Relaxed surfaces of BaMgPd2O6 (P-31m)

Miller indices refer to the conventional cell with roughly a = 5.2 Å, c = 6.3 Å. A slab's termination, or an adsorbate's site, needn't be the most stable one. Unless it was free, the lattice is the bulk crystal's, which may come from another functional.

A (0001) slab (2 Ba, 2 Mg, 12 O and 4 Pd atoms), relaxed in r2SCAN with the first 7 atoms held:
20
Lattice="5.1721 0 0 -2.586 4.4792 0 0 0 26.3228" pbc="T T F"
Mg 0 0 11.051
Pd 2.586 1.493 11.051
Pd 0 2.986 11.051
O 1.763 0 12.121
O -0.881 1.526 12.121
O 1.705 2.953 12.121
Ba 0 0 14.202
Ba 0 0 8.105
O 3.434 0 9.935
O 0.869 1.505 9.935
O -1.717 2.974 9.935
O 3.467 0 16.108
O 0.852 1.476 16.108
O -1.734 3.003 16.108
Pd 2.586 1.493 17.137
Pd 0 2.986 17.137
Mg 0 0 17.487
O 1.875 0 18.183
O -0.938 1.624 18.183
O 1.648 2.855 18.183
